Relaxed structures from a DFT study of the reaction Si3H8(g) + H* → SiH3* + Si2H6(g) (exchange with a surface group; the molecule's Si atom gives one of its own H atoms to the leaving group, and takes the surface's) at a surface Si atom that is rebonded to a step on H-covered Si(001)-2×1 with rebonded SB steps

They can include metastable forms and reference structures, such as a clean host or a free molecule. Learned potentials proposed many of the starting structures, and made any amorphous part.

A slab (H94Si205), relaxed in r2SCAN+rVV10 with the first 128 atoms held:
299
Lattice="15.3748 0 0 0 30.7495 0 0 0 27.5" pbc="T T F"
H 1.922 0.789 6
H 5.766 0.789 6
H 9.609 0.789 6
H 13.453 0.789 6
H 1.922 3.055 6
H 5.766 3.055 6
H 9.609 3.055 6
H 13.453 3.055 6
H 1.922 4.633 6
H 5.766 4.633 6
H 9.609 4.633 6
H 13.453 4.633 6
H 1.922 6.899 6
H 5.766 6.899 6
H 9.609 6.899 6
H 13.453 6.899 6
H 1.922 8.476 6
H 5.766 8.476 6
H 9.609 8.476 6
H 13.453 8.476 6
H 1.922 10.742 6
H 5.766 10.742 6
H 9.609 10.742 6
H 13.453 10.742 6
H 1.922 12.32 6
H 5.766 12.32 6
H 9.609 12.32 6
H 13.453 12.32 6
H 1.922 14.586 6
H 5.766 14.586 6
H 9.609 14.586 6
H 13.453 14.586 6
H 1.922 16.164 6
H 5.766 16.164 6
H 9.609 16.164 6
H 13.453 16.164 6
H 1.922 18.43 6
H 5.766 18.43 6
H 9.609 18.43 6
H 13.453 18.43 6
H 1.922 20.007 6
H 5.766 20.007 6
H 9.609 20.007 6
H 13.453 20.007 6
H 1.922 22.273 6
H 5.766 22.273 6
H 9.609 22.273 6
H 13.453 22.273 6
H 1.922 23.851 6
H 5.766 23.851 6
H 9.609 23.851 6
H 13.453 23.851 6
H 1.922 26.117 6
H 5.766 26.117 6
H 9.609 26.117 6
H 13.453 26.117 6
H 1.922 27.695 6
H 5.766 27.695 6
H 9.609 27.695 6
H 13.453 27.695 6
H 1.922 29.961 6
H 5.766 29.961 6
H 9.609 29.961 6
H 13.453 29.961 6
Si 1.922 1.922 6.968
Si 5.766 1.922 6.968
Si 9.609 1.922 6.968
Si 13.453 1.922 6.968
Si 1.922 5.766 6.968
Si 5.766 5.766 6.968
Si 9.609 5.766 6.968
Si 13.453 5.766 6.968
Si 1.922 9.609 6.968
Si 5.766 9.609 6.968
Si 9.609 9.609 6.968
Si 13.453 9.609 6.968
Si 1.922 13.453 6.968
Si 5.766 13.453 6.968
Si 9.609 13.453 6.968
Si 13.453 13.453 6.968
Si 1.922 17.297 6.968
Si 5.766 17.297 6.968
Si 9.609 17.297 6.968
Si 13.453 17.297 6.968
Si 1.922 21.14 6.968
Si 5.766 21.14 6.968
Si 9.609 21.14 6.968
Si 13.453 21.14 6.968
Si 1.922 24.984 6.968
Si 5.766 24.984 6.968
Si 9.609 24.984 6.968
Si 13.453 24.984 6.968
Si 1.922 28.828 6.968
Si 5.766 28.828 6.968
Si 9.609 28.828 6.968
Si 13.453 28.828 6.968
Si 0 1.922 8.327
Si 3.844 1.922 8.327
Si 7.687 1.922 8.327
Si 11.531 1.922 8.327
Si 0 5.766 8.327
Si 3.844 5.766 8.327
Si 7.687 5.766 8.327
Si 11.531 5.766 8.327
Si 0 9.609 8.327
Si 3.844 9.609 8.327
Si 7.687 9.609 8.327
Si 11.531 9.609 8.327
Si 0 13.453 8.327
Si 3.844 13.453 8.327
Si 7.687 13.453 8.327
Si 11.531 13.453 8.327
Si 0 17.297 8.327
Si 3.844 17.297 8.327
Si 7.687 17.297 8.327
Si 11.531 17.297 8.327
Si 0 21.14 8.327
Si 3.844 21.14 8.327
Si 7.687 21.14 8.327
Si 11.531 21.14 8.327
Si 0 24.984 8.327
Si 3.844 24.984 8.327
Si 7.687 24.984 8.327
Si 11.531 24.984 8.327
Si 0 28.828 8.327
Si 3.844 28.828 8.327
Si 7.687 28.828 8.327
Si 11.531 28.828 8.327
Si 0 3.844 9.63
Si 3.844 3.844 9.63
Si 7.688 3.844 9.63
Si 11.531 3.844 9.63
Si 3.862 11.527 9.614
Si 7.668 11.526 9.616
Si 11.552 11.527 9.615
Si 15.355 11.527 9.615
Si 3.863 26.91 9.616
Si 7.668 26.911 9.616
Si 11.551 26.911 9.616
Si 15.355 26.911 9.616
Si 3.868 15.38 9.668
Si 7.663 15.38 9.669
Si 11.556 15.38 9.668
Si 15.35 15.38 9.669
Si 3.876 19.218 9.711
Si 7.655 19.218 9.711
Si 11.564 19.218 9.711
Si 15.342 19.218 9.711
Si 3.868 23.056 9.669
Si 7.662 23.056 9.669
Si 11.556 23.056 9.669
Si 15.35 23.056 9.669
Si 3.846 7.718 9.795
Si 7.686 7.718 9.794
Si 11.533 7.718 9.795
Si 15.373 7.718 9.794
Si 3.846 30.719 9.794
Si 7.685 30.719 9.794
Si 11.533 30.719 9.794
Si 15.373 30.719 9.795
Si 1.922 3.844 10.944
Si 5.766 3.844 10.945
Si 9.609 3.844 10.945
Si 13.453 3.844 10.944
Si 1.922 11.497 10.869
Si 9.611 11.497 10.867
Si 1.922 26.94 10.869
Si 9.609 26.94 10.869
Si 5.764 11.58 10.956
Si 13.453 11.58 10.957
Si 1.922 15.38 10.953
Si 9.61 15.381 10.952
Si 1.922 19.218 11.006
Si 9.609 19.218 11.006
Si 1.922 23.056 10.953
Si 9.609 23.056 10.953
Si 5.766 26.857 10.958
Si 13.453 26.857 10.958
Si 5.765 15.428 11.072
Si 13.453 15.427 11.073
Si 5.765 23.009 11.073
Si 13.453 23.009 11.073
Si 1.922 7.757 11.234
Si 5.766 7.777 11.245
Si 9.608 7.757 11.235
Si 13.453 7.777 11.245
Si 5.765 19.218 11.174
Si 13.453 19.218 11.174
Si 1.922 30.679 11.234
Si 5.765 30.659 11.245
Si 9.609 30.679 11.234
Si 13.453 30.659 11.245
Si 1.922 13.393 12.162
Si 9.613 13.393 12.16
Si 1.922 25.043 12.161
Si 9.609 25.043 12.161
Si 5.763 13.47 12.337
Si 13.453 13.47 12.339
Si 1.922 17.269 12.304
Si 9.609 17.269 12.304
Si 1.922 21.167 12.304
Si 9.609 21.168 12.304
Si 5.766 24.966 12.338
Si 13.453 24.966 12.338
Si 1.922 2.01 12.429
Si 5.765 2.003 12.426
Si 9.609 2.009 12.428
Si 13.453 2.003 12.426
Si 1.922 5.678 12.428
Si 5.766 5.684 12.428
Si 9.608 5.678 12.43
Si 13.453 5.684 12.426
Si 1.922 9.849 12.524
Si 9.608 9.85 12.523
Si 1.922 28.588 12.525
Si 9.609 28.588 12.525
Si 5.767 9.88 12.555
Si 13.453 9.879 12.558
Si 5.765 17.272 12.556
Si 13.453 17.272 12.556
Si 5.766 21.164 12.556
Si 13.453 21.164 12.556
Si 5.766 28.557 12.559
Si 13.453 28.557 12.559
Si -0.002 2.638 13.642
Si 3.845 2.638 13.642
Si 7.686 2.637 13.641
Si 11.532 2.638 13.642
Si 3.845 5.049 13.642
Si 7.686 5.048 13.644
Si 11.533 5.049 13.642
Si 15.373 5.049 13.641
Si 0.063 13.133 13.567
Si 3.781 13.132 13.569
Si 7.75 13.136 13.56
Si 11.469 13.132 13.569
Si 0.062 25.303 13.567
Si 3.781 25.303 13.567
Si 7.75 25.303 13.567
Si 11.469 25.303 13.567
Si 0.024 10.634 13.736
Si 3.821 10.632 13.736
Si 7.71 10.633 13.745
Si 11.508 10.632 13.736
Si 0.024 27.802 13.736
Si 3.82 27.802 13.736
Si 7.711 27.802 13.736
Si 11.507 27.802 13.736
Si 0.116 17.18 13.804
Si 3.728 17.18 13.804
Si 7.803 17.18 13.804
Si 11.416 17.18 13.804
Si 0.116 21.256 13.804
Si 3.728 21.256 13.804
Si 7.803 21.256 13.804
Si 11.415 21.256 13.804
Si 0.712 15.067 14.901
Si 3.132 15.067 14.901
Si 8.398 15.066 14.899
Si 10.819 15.066 14.901
Si 0.712 23.369 14.9
Si 3.132 23.369 14.9
Si 8.399 23.369 14.9
Si 10.819 23.369 14.9
H -0.001 2.112 15.039
H 3.845 2.112 15.039
H 7.687 2.11 15.039
H 11.532 2.112 15.039
H -0.001 5.575 15.039
H 3.844 5.575 15.04
H 7.686 5.569 15.043
H 11.532 5.575 15.04
Si 0.715 19.218 14.98
Si 3.129 19.218 14.98
Si 8.402 19.218 14.98
Si 10.816 19.218 14.98
H 0.039 10.142 15.145
H 3.801 10.139 15.145
H 11.499 10.138 15.144
H 0.039 28.293 15.146
H 3.804 28.293 15.146
H 7.727 28.293 15.146
H 11.492 28.293 15.146
Si 7.725 9.862 15.95
H 7.728 8.375 15.973
H 0.227 15.067 16.314
H 3.617 15.067 16.314
H 7.913 15.064 16.312
H 11.302 15.067 16.315
H 0.227 23.369 16.314
H 3.616 23.369 16.313
H 7.915 23.369 16.314
H 11.304 23.369 16.313
H 0.222 19.218 16.39
H 3.623 19.218 16.39
H 7.909 19.218 16.39
H 11.309 19.218 16.391
H 6.52 10.348 16.671
H 8.933 10.354 16.661
